Relaxed point defects in Zn2Sc2O5 (R3m)

Each is one defect in a periodic cell, named by the atoms that it adds and removes. Nearby atoms may have rearranged, and its site needn't be the most stable one. Unless it was free, the lattice is the bulk crystal's, which may come from another functional.

One O vacancy (O44Sc18Zn18, charge +2), relaxed in r2SCAN:
80
Lattice="-10.0241 0 0 -5.012 8.6811 0 -1.6707 -0.9646 -11.3549" pbc="T T T"
Zn -13.377 1.962 -11.353
Zn -11.728 4.809 -11.351
O -11.695 1.004 -10.742
O -8.353 0.966 -10.724
O -5.027 1.007 -10.734
O -10.06 3.829 -10.739
O -6.658 3.831 -10.734
O -13.372 3.859 -10.721
O -15.006 6.736 -10.743
O -11.741 6.741 -10.739
O -8.355 4.959 -8.782
O -9.903 7.642 -8.784
O -6.804 7.647 -8.788
Sc -11.706 0.931 -8.615
Sc -5 0.928 -8.611
Sc -8.354 0.964 -8.585
O -10.035 1.934 -8.605
O -6.667 1.935 -8.586
O -3.341 1.916 -8.612
Sc -13.369 3.859 -8.601
Sc -10.003 3.883 -8.613
Sc -6.708 3.885 -8.61
O -11.686 4.827 -8.617
O -5.025 4.83 -8.612
Sc -15.072 6.762 -8.614
Sc -11.662 6.758 -8.612
O -13.365 7.701 -8.601
Sc -8.352 6.751 -8.054
O -11.697 0.931 -6.498
O -5.001 0.928 -6.493
O -8.357 0.966 -6.467
O -13.365 3.864 -6.475
O -9.994 3.882 -6.496
O -6.713 3.889 -6.493
O -15.073 6.774 -6.499
O -11.66 6.769 -6.497
O -8.355 6.754 -6.119
Zn -10.032 1.938 -5.891
Zn -6.677 1.936 -5.925
Zn -3.334 1.934 -5.886
Zn -11.691 4.829 -5.88
Zn -5.01 4.836 -5.887
Zn -13.366 7.713 -5.892
Zn -8.359 4.725 -5.748
Zn -10.115 7.768 -5.749
Zn -6.596 7.775 -5.746
O -6.668 1.937 -3.967
O -10.04 1.933 -3.936
O -3.34 1.916 -3.932
O -11.686 4.827 -3.93
O -5.023 4.832 -3.934
O -13.371 7.701 -3.937
O -8.35 4.804 -3.842
O -10.039 7.73 -3.843
O -6.664 7.728 -3.838
Sc -8.341 0.971 -3.022
Sc -5.027 0.986 -2.973
Sc -6.671 3.836 -2.974
Sc -3.337 3.861 -2.971
Sc -1.671 0.984 -2.921
Sc -10.035 3.852 -2.917
Sc -11.705 6.745 -2.918
Sc -8.36 6.749 -2.921
Sc -4.995 6.743 -2.923
O -10.008 0.008 -1.93
O -6.706 0.029 -1.948
O -3.334 0.006 -1.904
O -11.706 2.896 -1.94
O -8.338 2.859 -1.948
O -5.015 2.892 -1.947
O -13.368 5.776 -1.942
O -10.028 5.785 -1.933
O -6.674 5.791 -1.905
Zn -9.626 0.234 -0.104
Zn -3.739 0.228 -0.081
Zn -6.689 5.334 -0.081
Zn -6.692 0.015 -0.006
Zn -8.346 2.884 -0.006
Zn -5.027 2.89 -0.002
Zn -13.349 5.768 0

One O vacancy (O44Sc18Zn18, charge +1, atomic moments summing to 0.5 μB), loosely relaxed in r2SCAN:
80
Lattice="-10.0241 0 0 -5.012 8.6811 0 -1.6707 -0.9646 -11.3549" pbc="T T T"
Zn -11.707 4.819 -11.353
O -11.695 0.97 -10.747
O -8.354 0.964 -10.724
O -5.026 0.967 -10.742
O -10.03 3.843 -10.746
O -6.687 3.844 -10.743
O -13.371 3.856 -10.731
O -15.031 6.751 -10.748
O -11.71 6.757 -10.746
O -8.355 4.932 -8.725
O -9.927 7.657 -8.715
O -6.78 7.661 -8.727
Sc -11.704 0.939 -8.636
Sc -5.006 0.936 -8.632
Sc -8.354 0.965 -8.601
O -10.034 1.932 -8.596
O -6.671 1.934 -8.58
O -3.342 1.919 -8.604
Sc -13.367 3.859 -8.612
Sc -10.007 3.875 -8.638
Sc -6.704 3.877 -8.633
O -11.687 4.826 -8.61
O -5.021 4.827 -8.605
Sc -15.064 6.76 -8.634
Sc -11.671 6.76 -8.635
O -13.366 7.705 -8.59
Sc -8.351 6.75 -8.084
O -11.696 0.939 -6.498
O -5.005 0.943 -6.495
O -8.354 0.969 -6.471
O -13.364 3.865 -6.482
O -10 3.88 -6.501
O -6.705 3.882 -6.497
O -15.065 6.771 -6.499
O -11.669 6.766 -6.5
O -8.352 6.755 -6.145
Zn -10.029 1.94 -5.894
Zn -6.677 1.939 -5.9
Zn -3.336 1.934 -5.891
Zn -11.69 4.831 -5.889
Zn -5.012 4.834 -5.89
Zn -13.365 7.716 -5.894
Zn -8.355 4.721 -5.768
Zn -10.116 7.775 -5.773
Zn -6.591 7.777 -5.759
O -10.039 1.938 -3.939
O -6.672 1.938 -3.944
O -3.341 1.922 -3.937
O -11.689 4.827 -3.937
O -8.354 4.802 -3.86
O -5.021 4.83 -3.937
O -13.368 7.703 -3.939
O -10.045 7.728 -3.864
O -6.664 7.728 -3.851
Sc -8.35 0.968 -2.986
Sc -3.341 3.86 -2.976
Sc -5.018 0.978 -2.944
Sc -1.671 0.979 -2.925
Sc -6.675 3.847 -2.944
Sc -10.033 3.853 -2.925
Sc -11.705 6.749 -2.927
Sc -5.002 6.746 -2.924
Sc -8.358 6.752 -2.932
O -10.007 0.011 -1.949
O -6.704 0.02 -1.949
O -3.342 0.006 -1.934
O -11.706 2.9 -1.947
O -8.347 2.867 -1.947
O -5.011 2.894 -1.949
O -13.365 5.776 -1.947
O -10.031 5.785 -1.94
O -6.679 5.786 -1.931
Zn -6.69 0.011 -0.004
Zn -3.428 0.044 -0.013
Zn -9.924 0.057 -0.035
Zn -8.349 2.883 -0.003
Zn -5.023 2.887 -0.001
Zn -1.683 2.902 -0.001
Zn -6.689 5.686 -0.014
Zn -3.342 5.776 -0.002

One Zn vacancy (O45Sc18Zn17, charge -2), relaxed in r2SCAN:
80
Lattice="-10.0241 0 0 -5.012 8.6811 0 -1.6707 -0.9646 -11.3549" pbc="T T T"
Zn -6.693 1.93 -11.348
Zn -11.704 4.821 -11.341
O -8.356 0.964 -10.707
O -5.024 0.966 -10.711
O -13.388 3.851 -10.729
O -10.014 3.852 -10.733
O -6.687 3.854 -10.71
O -11.702 6.765 -10.731
O -11.701 1.323 -10.631
O -14.752 6.585 -10.636
O -8.661 6.578 -10.641
Sc -11.695 0.973 -8.694
Sc -10.02 3.858 -8.65
Sc -15.033 6.751 -8.695
Sc -8.358 6.751 -8.706
Sc -8.354 0.963 -8.572
Sc -5.014 0.965 -8.576
O -6.684 1.928 -8.584
Sc -13.372 3.856 -8.643
Sc -6.683 3.859 -8.575
O -11.695 4.82 -8.597
Sc -11.694 6.755 -8.646
O -6.682 7.719 -8.639
O -10.004 1.932 -8.48
O -3.361 1.931 -8.475
O -8.345 4.807 -8.491
O -5.018 4.807 -8.478
O -13.352 7.727 -8.478
O -10.035 7.73 -8.487
O -11.692 0.965 -6.459
O -13.353 3.87 -6.465
O -10.032 3.876 -6.473
O -11.687 6.74 -6.471
O -15.04 6.761 -6.459
O -8.347 6.76 -6.474
O -8.342 0.975 -6.434
O -5.029 0.97 -6.438
O -6.69 3.848 -6.439
Zn -10.039 1.947 -5.901
Zn -6.683 1.934 -5.854
Zn -3.327 1.934 -5.897
Zn -11.692 4.828 -5.894
Zn -8.366 4.848 -5.904
Zn -5.006 4.842 -5.898
Zn -13.364 7.702 -5.901
Zn -10.013 7.702 -5.902
Zn -6.684 7.723 -5.908
O -6.669 1.936 -3.911
O -3.359 1.939 -3.935
O -10.023 1.969 -3.938
O -11.687 4.827 -3.927
O -8.364 4.827 -3.931
O -5.012 4.803 -3.936
O -13.329 7.697 -3.939
O -10.026 7.705 -3.931
O -6.717 7.698 -3.936
Sc -5.01 0.968 -2.975
Sc -10.025 3.855 -2.955
Sc -6.678 3.858 -2.976
Sc -3.348 3.855 -2.978
Sc -11.698 6.753 -2.954
Sc -8.35 6.754 -2.962
Sc -8.394 0.941 -2.917
Sc -1.631 0.94 -2.926
Sc -5.014 6.799 -2.927
O -10.024 -0.001 -2.086
O -6.672 0.003 -1.956
O -3.352 0.007 -1.962
O -11.708 2.897 -1.96
O -8.344 2.899 -1.957
O -13.369 5.775 -1.96
O -6.68 5.774 -1.963
O -5.011 2.894 -1.943
O -10.024 5.787 -1.941
Zn -6.693 0.003 -0.01
Zn -3.348 0.004 -0.015
Zn -8.354 2.891 -0.011
Zn -1.684 2.891 -0.014
Zn -6.681 5.787 -0.017
Zn -3.355 5.791 -0.013

One Zn vacancy (O45Sc18Zn17, charge -1, atomic moments summing to 0.9 μB), loosely relaxed in r2SCAN:
80
Lattice="-10.0241 0 0 -5.012 8.6811 0 -1.6707 -0.9646 -11.3549" pbc="T T T"
Zn -6.696 1.931 -11.35
Zn -11.695 4.821 -11.347
O -8.364 0.958 -10.715
O -5.024 0.966 -10.716
O -10.019 3.847 -10.735
O -13.384 3.85 -10.737
O -6.686 3.859 -10.716
O -11.705 6.764 -10.738
O -11.708 1.346 -10.638
O -14.715 6.559 -10.644
O -8.705 6.557 -10.641
Sc -11.697 0.972 -8.662
Sc -15.035 6.751 -8.656
Sc -8.362 6.751 -8.686
O -6.68 7.718 -8.71
Sc -8.355 0.965 -8.571
Sc -5.017 0.968 -8.573
O -6.686 1.929 -8.595
Sc -13.369 3.857 -8.616
Sc -10.018 3.859 -8.634
Sc -6.684 3.857 -8.567
O -11.695 4.823 -8.609
Sc -11.692 6.758 -8.63
O -10.008 1.932 -8.493
O -3.359 1.932 -8.49
O -8.343 4.809 -8.499
O -5.016 4.809 -8.494
O -13.356 7.726 -8.493
O -10.035 7.733 -8.495
O -11.691 0.958 -6.469
O -13.352 3.872 -6.464
O -10.033 3.876 -6.473
O -11.69 6.745 -6.469
O -15.046 6.767 -6.469
O -8.341 6.765 -6.483
O -8.343 0.975 -6.438
O -5.027 0.974 -6.439
O -6.687 3.85 -6.439
Zn -10.034 1.946 -5.894
Zn -3.33 1.934 -5.891
Zn -11.689 4.831 -5.887
Zn -8.362 4.846 -5.898
Zn -5.008 4.84 -5.89
Zn -13.363 7.711 -5.892
Zn -10.015 7.709 -5.896
Zn -6.688 7.725 -5.886
Zn -6.685 1.934 -5.847
O -6.673 1.935 -3.909
O -3.351 1.936 -3.937
O -10.025 1.966 -3.938
O -11.686 4.827 -3.928
O -8.363 4.829 -3.934
O -5.01 4.811 -3.937
O -13.334 7.696 -3.939
O -10.022 7.705 -3.933
O -6.712 7.698 -3.933
Sc -5.009 0.969 -2.977
Sc -10.022 3.854 -2.958
Sc -6.677 3.858 -2.976
Sc -3.348 3.853 -2.98
Sc -11.695 6.751 -2.958
Sc -8.35 6.751 -2.957
Sc -8.394 0.941 -2.917
Sc -1.628 0.94 -2.919
Sc -5.011 6.797 -2.918
O -10.02 -0.002 -2.065
O -6.671 0.001 -1.955
O -3.353 0.008 -1.96
O -11.707 2.899 -1.957
O -8.345 2.9 -1.955
O -13.364 5.773 -1.955
O -6.679 5.773 -1.958
O -5.009 2.895 -1.942
O -10.024 5.787 -1.94
Zn -6.68 0.009 -0.018
Zn -3.358 0.013 -0.022
Zn -8.352 2.898 -0.016
Zn -1.695 2.893 -0.019
Zn -6.688 5.775 -0.018
Zn -3.355 5.769 -0.017

One Sc vacancy (O45Sc17Zn18, charge -3), loosely relaxed in r2SCAN:
80
Lattice="-10.0241 0 0 -5.012 8.6811 0 -1.6707 -0.9646 -11.3549" pbc="T T T"
Zn -10.035 1.928 -11.306
Zn -6.694 1.929 -11.335
Zn -3.346 1.909 -11.323
Zn -5.036 4.837 -11.323
Zn -13.378 7.718 -11.303
Zn -6.739 7.691 -11.277
O -8.373 6.745 -11.012
O -5.031 0.928 -10.755
O -13.352 3.869 -10.766
O -10.012 3.87 -10.753
O -6.728 3.868 -10.753
O -11.683 6.76 -10.753
O -11.693 0.956 -10.717
O -8.357 0.968 -10.717
O -15.048 6.764 -10.715
Sc -11.716 0.888 -8.583
Sc -4.978 0.871 -8.62
Sc -8.346 0.969 -8.576
O -10.028 1.947 -8.598
O -6.658 1.94 -8.609
O -3.34 1.931 -8.629
Sc -13.361 3.864 -8.622
Sc -9.957 3.938 -8.618
Sc -6.748 3.933 -8.62
O -11.688 4.824 -8.611
O -5.012 4.822 -8.629
Sc -15.116 6.773 -8.584
Sc -11.593 6.769 -8.621
O -13.351 7.703 -8.601
O -6.745 7.684 -8.381
O -8.351 4.911 -8.336
O -9.945 7.673 -8.341
O -5.002 1.021 -6.452
O -6.628 3.841 -6.452
O -13.361 3.864 -6.49
O -11.738 6.723 -6.451
O -11.694 1.016 -6.436
O -8.352 0.968 -6.448
O -10.075 3.84 -6.449
O -14.993 6.731 -6.438
Zn -8.352 4.837 -6.055
Zn -10.015 7.713 -6.053
Zn -6.679 7.722 -6.012
Zn -10.025 1.949 -5.868
Zn -6.667 1.941 -5.88
Zn -3.342 1.952 -5.88
Zn -11.702 4.824 -5.88
Zn -4.995 4.817 -5.88
Zn -13.352 7.712 -5.87
O -8.346 6.76 -5.655
O -8.367 4.667 -3.963
O -10.167 7.783 -3.961
O -10.015 1.929 -3.907
O -6.698 1.92 -3.919
O -3.335 1.963 -3.923
O -11.713 4.813 -3.914
O -4.978 4.811 -3.924
O -13.36 7.724 -3.908
O -6.545 7.795 -3.937
Sc -8.35 6.752 -3.397
Sc -5.017 0.949 -2.959
Sc -6.698 3.861 -2.96
Sc -1.661 0.948 -2.927
Sc -8.357 0.962 -2.92
Sc -10.007 3.859 -2.948
Sc -3.343 3.857 -2.928
Sc -11.686 6.765 -2.947
Sc -5.02 6.767 -2.928
O -3.368 -0.01 -2.061
O -6.704 5.769 -2.061
O -10.003 5.798 -2.019
O -9.98 0.023 -1.923
O -6.691 0.007 -1.905
O -11.692 2.891 -1.922
O -8.35 2.883 -1.908
O -5.015 2.892 -1.936
O -13.367 5.79 -1.921
Zn -9.993 5.809 -0.058
Zn -6.717 5.846 -0.07
Zn -8.325 8.63 -0.067

One Sc vacancy (O45Sc17Zn18, charge -2, atomic moments summing to 0.9 μB), loosely relaxed in r2SCAN:
80
Lattice="-10.0241 0 0 -5.012 8.6811 0 -1.6707 -0.9646 -11.3549" pbc="T T T"
Zn -10.033 1.926 -11.297
Zn -6.696 1.93 -11.329
Zn -3.346 1.919 -11.333
Zn -5.03 4.835 -11.332
Zn -13.378 7.719 -11.296
Zn -6.7 7.718 -11.307
O -8.377 6.747 -11.04
O -5.023 0.923 -10.756
O -13.353 3.871 -10.769
O -6.731 3.879 -10.755
O -11.673 6.76 -10.751
O -11.701 0.945 -10.721
O -8.357 0.967 -10.716
O -10.01 3.877 -10.749
O -15.064 6.766 -10.721
Sc -11.717 0.888 -8.574
Sc -4.977 0.873 -8.612
Sc -8.345 0.968 -8.575
O -10.03 1.947 -8.598
O -6.656 1.942 -8.615
O -3.34 1.931 -8.632
Sc -13.36 3.866 -8.621
Sc -9.959 3.936 -8.604
Sc -6.745 3.934 -8.612
O -11.687 4.827 -8.608
O -5.012 4.825 -8.634
Sc -15.117 6.774 -8.579
Sc -11.59 6.771 -8.607
O -13.35 7.699 -8.602
O -8.351 4.927 -8.355
O -9.923 7.665 -8.357
O -6.762 7.674 -8.393
O -13.361 3.864 -6.483
O -11.693 1.016 -6.432
O -8.349 0.97 -6.444
O -5.003 1.018 -6.449
O -10.067 3.843 -6.437
O -6.63 3.842 -6.448
O -14.992 6.732 -6.435
O -11.728 6.727 -6.441
Zn -8.345 4.831 -6.051
Zn -10.006 7.715 -6.051
Zn -6.677 7.716 -6.024
Zn -10.02 1.944 -5.868
Zn -6.667 1.939 -5.878
Zn -3.342 1.95 -5.881
Zn -11.701 4.823 -5.875
Zn -4.994 4.817 -5.88
Zn -13.349 7.715 -5.87
O -8.342 6.756 -5.66
O -8.356 4.672 -3.958
O -10.157 7.788 -3.958
O -6.554 7.79 -3.954
O -10.009 1.922 -3.903
O -6.699 1.921 -3.91
O -3.345 1.953 -3.92
O -11.713 4.813 -3.909
O -4.994 4.807 -3.92
O -13.365 7.732 -3.904
Sc -8.36 6.75 -3.396
Sc -5.026 0.95 -2.954
Sc -1.667 0.964 -2.965
Sc -6.701 3.856 -2.952
Sc -5.008 6.755 -2.962
Sc -8.349 0.966 -2.92
Sc -10.006 3.862 -2.947
Sc -3.344 3.857 -2.927
Sc -11.681 6.766 -2.947
O -3.348 -0.021 -2.036
O -9.997 5.802 -2.018
O -6.703 5.793 -2.032
O -10.016 0.004 -1.914
O -6.693 0.006 -1.897
O -11.694 2.884 -1.931
O -8.351 2.881 -1.899
O -5.016 2.89 -1.93
O -13.373 5.793 -1.93
Zn -10 5.805 -0.058
Zn -6.717 5.789 -0.071
Zn -8.376 8.666 -0.076

One interstitial O atom (O46Sc18Zn18, charge -2), loosely relaxed in r2SCAN:
82
Lattice="-10.0241 0 0 -5.012 8.6811 0 -1.6707 -0.9646 -11.3549" pbc="T T T"
Zn -6.692 1.924 -11.333
Zn -3.349 1.93 -11.327
Zn -5.015 4.823 -11.33
Zn -11.651 4.852 -11.347
Zn -8.419 4.86 -11.34
Zn -10.031 7.641 -11.337
O -10.031 3.716 -10.863
O -11.83 6.82 -10.862
O -8.227 6.826 -10.859
O -5.019 0.933 -10.717
O -11.696 0.971 -10.745
O -8.363 0.962 -10.749
O -13.349 3.87 -10.71
O -6.711 3.869 -10.721
O -15.037 6.749 -10.745
O -10.028 5.793 -9.559
Sc -10.029 4.006 -8.706
Sc -11.575 6.679 -8.705
Sc -8.48 6.682 -8.701
Sc -11.666 0.949 -8.605
Sc -8.384 0.95 -8.607
Sc -5.011 1.011 -8.568
O -6.716 1.909 -8.6
O -3.306 1.908 -8.607
O -10.024 1.978 -8.61
Sc -13.407 3.834 -8.558
Sc -6.646 3.837 -8.577
O -5.012 4.859 -8.602
Sc -15.039 6.783 -8.604
O -13.328 7.694 -8.609
O -6.723 7.694 -8.617
O -11.822 4.752 -8.266
O -8.232 4.751 -8.278
O -10.028 7.86 -8.269
O -11.695 0.959 -6.462
O -8.366 0.964 -6.455
O -15.044 6.761 -6.461
O -5.004 1.045 -6.403
O -13.439 3.82 -6.39
O -6.615 3.833 -6.407
O -10.029 3.855 -6.437
O -11.706 6.757 -6.435
O -8.346 6.759 -6.435
Zn -6.69 1.933 -5.878
Zn -10.037 1.961 -5.908
Zn -11.711 4.82 -5.938
Zn -8.344 4.818 -5.944
Zn -13.348 7.7 -5.911
Zn -10.028 7.734 -5.946
Zn -6.707 7.708 -5.897
Zn -3.326 1.924 -5.836
Zn -5.015 4.846 -5.838
O -10.054 1.93 -3.936
O -6.671 1.936 -3.92
O -3.327 1.924 -3.877
O -11.712 4.812 -3.93
O -8.345 4.815 -3.939
O -5.009 4.836 -3.878
O -13.38 7.692 -3.938
O -10.025 7.728 -3.94
O -6.673 7.723 -3.917
Sc -8.357 0.962 -3.009
Sc -10.025 3.861 -2.98
Sc -11.693 6.749 -2.983
Sc -8.359 6.747 -2.986
Sc -5.016 0.955 -2.949
Sc -1.665 0.96 -2.932
Sc -6.692 3.86 -2.949
Sc -3.335 3.862 -2.935
Sc -5.012 6.758 -2.935
O -9.988 0.018 -1.981
O -6.714 0.005 -2.004
O -3.345 -0.018 -1.953
O -8.363 2.863 -2.003
O -10.023 5.788 -1.969
O -6.697 5.791 -1.954
O -11.686 2.901 -1.932
O -5.014 2.891 -1.936
O -13.353 5.79 -1.935
Zn -9.961 0.041 -0.02
Zn -6.752 0.033 -0.046
Zn -8.361 2.826 -0.045

One interstitial O atom (O46Sc18Zn18, charge -1, atomic moments summing to 0.9 μB), loosely relaxed in r2SCAN:
82
Lattice="-10.0241 0 0 -5.012 8.6811 0 -1.6707 -0.9646 -11.3549" pbc="T T T"
Zn -13.346 1.913 -11.329
Zn -6.674 1.908 -11.338
Zn -5 4.805 -11.336
Zn -9.966 7.664 -11.345
O -9.997 3.67 -10.86
O -11.794 6.792 -10.78
O -8.166 6.818 -10.846
O -11.669 0.949 -10.739
O -8.332 0.922 -10.73
O -5.001 0.922 -10.706
O -13.333 3.858 -10.705
O -6.701 3.858 -10.735
O -14.989 6.738 -10.727
O -10.101 5.843 -9.767
Sc -10.083 3.984 -8.746
Sc -8.482 6.754 -8.726
Sc -11.665 0.954 -8.595
Sc -8.38 0.966 -8.572
Sc -5.021 1.032 -8.557
O -6.722 1.941 -8.608
O -3.305 1.91 -8.618
O -10.022 1.993 -8.61
Sc -13.425 3.837 -8.554
Sc -6.707 3.873 -8.605
O -5.042 4.845 -8.616
Sc -11.626 6.716 -8.581
Sc -15.047 6.768 -8.567
O -13.339 7.701 -8.583
O -6.728 7.692 -8.612
O -8.331 4.817 -8.401
O -11.827 4.779 -8.304
O -10.05 7.86 -8.291
O -11.696 0.962 -6.466
O -8.366 0.969 -6.45
O -10.043 3.861 -6.474
O -6.668 3.861 -6.452
O -15.053 6.759 -6.452
O -8.367 6.771 -6.465
O -5.015 1.052 -6.408
O -13.447 3.831 -6.403
O -11.709 6.756 -6.413
Zn -10.042 1.972 -5.905
Zn -6.697 1.96 -5.876
Zn -11.717 4.807 -5.906
Zn -8.382 4.841 -5.943
Zn -13.361 7.709 -5.89
Zn -10.031 7.749 -5.905
Zn -6.729 7.709 -5.893
Zn -3.329 1.93 -5.832
Zn -5.042 4.835 -5.837
O -10.045 1.929 -3.939
O -6.665 1.928 -3.919
O -3.322 1.92 -3.88
O -11.703 4.809 -3.919
O -8.351 4.816 -3.942
O -5.01 4.827 -3.886
O -13.364 7.693 -3.928
O -10.024 7.724 -3.923
O -6.676 7.721 -3.92
Sc -8.354 0.961 -3.008
Sc -10.02 3.852 -2.969
Sc -11.687 6.739 -2.967
Sc -8.352 6.745 -2.978
Sc -5.002 0.957 -2.944
Sc -1.659 0.959 -2.93
Sc -6.69 3.857 -2.948
Sc -3.334 3.857 -2.925
Sc -5.01 6.752 -2.936
O -9.982 0.012 -1.984
O -6.686 -0.006 -1.962
O -8.351 2.855 -2.001
O -10.014 5.786 -1.951
O -6.695 5.79 -1.952
O -3.34 -0.023 -1.934
O -11.681 2.894 -1.928
O -5.013 2.885 -1.933
O -13.353 5.786 -1.933
Zn -8.329 2.784 -0.053
Zn -9.906 0.032 -0.035
Zn -6.744 0.028 -0.028
Zn -9.966 5.745 -0.001
Zn -6.72 5.809 0

One interstitial Sc atom (O45Sc19Zn18, charge +3), loosely relaxed in r2SCAN:
82
Lattice="-10.0241 0 0 -5.012 8.6811 0 -1.6707 -0.9646 -11.3549" pbc="T T T"
Zn -11.683 -0.953 -11.342
Zn -8.366 -0.947 -11.282
Zn -10.017 1.914 -11.283
Zn -6.729 1.907 -11.337
Zn -3.329 1.902 -11.324
Zn -11.691 4.829 -11.345
Zn -8.364 4.819 -11.349
Zn -5.032 4.851 -11.323
Zn -10.037 7.715 -11.349
O -5.027 0.951 -10.775
O -13.36 3.862 -10.779
O -6.706 3.856 -10.775
O -11.678 0.953 -10.688
O -8.374 0.955 -10.669
O -10.027 3.876 -10.681
O -11.681 6.742 -10.68
O -8.371 6.744 -10.704
O -15.04 6.774 -10.689
Sc -5.013 0.99 -8.704
O -3.322 1.914 -8.651
Sc -13.391 3.843 -8.712
Sc -6.66 3.843 -8.705
O -5.013 4.843 -8.652
Sc -11.683 0.96 -8.552
O -6.699 1.917 -8.638
Sc -10.022 3.876 -8.616
Sc -11.679 6.742 -8.613
Sc -8.365 6.746 -8.638
Sc -15.035 6.763 -8.552
Sc -8.36 0.959 -8.532
O -10.021 1.965 -8.447
O -11.72 4.804 -8.437
O -8.325 4.81 -8.436
O -13.331 7.697 -8.45
O -10.02 7.743 -8.438
O -6.712 7.698 -8.442
O -5.012 1.152 -6.534
O -6.52 3.766 -6.534
O -3.514 3.759 -6.541
O -11.696 0.974 -6.401
O -8.347 0.969 -6.394
O -15.031 6.75 -6.402
O -10.029 4.002 -6.332
O -11.577 6.676 -6.331
O -8.472 6.683 -6.336
Zn -11.997 4.648 -6.059
Zn -8.058 4.668 -6.059
Zn -10.017 8.051 -6.052
Zn -6.696 1.924 -5.831
Zn -3.325 1.921 -5.836
Zn -10.022 1.956 -5.828
Zn -5.012 4.846 -5.836
Zn -13.345 7.71 -5.828
Zn -6.699 7.711 -5.839
Sc -10.028 5.786 -5.014
O -11.585 4.882 -4.005
O -8.459 4.88 -4.013
O -10.027 7.596 -4.01
O -10.009 1.946 -3.865
O -6.678 1.931 -3.882
O -3.352 1.938 -3.888
O -5.008 4.809 -3.888
O -13.342 7.72 -3.865
O -6.686 7.714 -3.877
Sc -1.656 0.964 -2.952
Sc -8.356 0.963 -2.926
Sc -5.013 1.001 -2.917
Sc -6.654 3.841 -2.92
Sc -3.368 3.842 -2.91
Sc -5.005 6.762 -2.95
Sc -11.77 6.806 -2.751
Sc -8.269 6.799 -2.783
Sc -10.014 3.766 -2.75
O -10.027 -0.004 -1.933
O -6.644 0.009 -1.896
O -3.364 0.003 -1.941
O -11.707 2.906 -1.93
O -8.324 2.919 -1.897
O -5.019 2.891 -1.944
O -13.358 5.767 -1.93
O -10.009 5.794 -1.933
O -6.69 5.765 -1.94

O in place of one Zn atom (O46Sc18Zn17, charge +2, atomic moments summing to 1.8 μB), loosely relaxed in r2SCAN:
81
Lattice="-10.0241 0 0 -5.012 8.6811 0 -1.6707 -0.9646 -11.3549" pbc="T T T"
Zn -4.999 4.769 -11.351
Zn -11.694 4.796 -11.337
O -11.697 0.808 -11.207
O -13.345 3.785 -10.756
O -8.315 0.938 -10.731
O -5.054 0.944 -10.743
O -10.054 3.771 -10.75
O -6.684 3.875 -10.718
O -8.755 6.535 -10.677
O -14.657 6.554 -10.684
O -11.697 6.74 -10.723
O -6.685 7.707 -8.802
O -10.14 1.818 -8.727
O -3.21 1.824 -8.738
Sc -8.369 6.723 -8.655
Sc -8.376 0.97 -8.585
Sc -4.978 0.97 -8.612
O -6.677 1.916 -8.588
Sc -13.33 3.793 -8.637
Sc -10.053 3.785 -8.622
Sc -6.683 3.855 -8.568
O -11.688 4.817 -8.626
Sc -15.024 6.734 -8.645
O -8.385 4.773 -8.534
O -4.977 4.781 -8.533
Sc -11.698 6.751 -8.515
O -13.36 7.734 -8.523
O -10.03 7.731 -8.505
Sc -11.69 0.845 -8.123
O -4.99 0.989 -6.484
O -13.34 3.829 -6.499
O -10.044 3.813 -6.48
O -15.062 6.774 -6.477
O -8.323 6.776 -6.475
O -8.378 0.985 -6.45
O -6.691 3.859 -6.444
O -11.721 6.758 -6.407
O -11.695 0.935 -6.165
Zn -5.001 4.822 -5.96
Zn -6.676 1.932 -5.909
Zn -11.689 4.816 -5.881
Zn -8.375 4.837 -5.903
Zn -10.013 7.723 -5.888
Zn -9.956 1.972 -5.758
Zn -3.415 1.978 -5.83
Zn -13.407 7.729 -5.833
Zn -6.68 7.598 -5.731
O -4.993 4.863 -3.973
O -6.661 1.947 -3.948
O -3.372 1.977 -3.908
O -11.681 4.85 -3.922
O -8.372 4.867 -3.935
O -10.011 7.741 -3.92
O -10.005 1.923 -3.831
O -13.442 7.785 -3.845
O -6.607 7.758 -3.789
Sc -8.238 1.06 -2.991
Sc -1.768 1.066 -3.012
Sc -6.677 3.897 -2.988
Sc -4.999 6.638 -2.953
Sc -11.685 6.78 -2.954
Sc -5.01 0.99 -2.921
Sc -10.015 3.91 -2.935
Sc -3.339 3.902 -2.95
Sc -8.357 6.772 -2.908
O -6.662 0.047 -1.951
O -3.35 0.057 -1.95
O -11.727 2.93 -1.97
O -8.295 2.934 -1.975
O -5.022 2.944 -1.954
O -13.366 5.786 -1.947
O -10.025 5.823 -1.933
O -6.663 5.758 -1.948
O -10.019 0.278 -1.626
O -10.022 0.458 -0.244
Zn -8.171 2.918 -0.06
Zn -1.855 2.923 -0.061
Zn -6.628 0.01 -0.007
Zn -3.399 0.008 -0.011
Zn -5.025 2.923 0
Zn -6.71 5.723 0.001
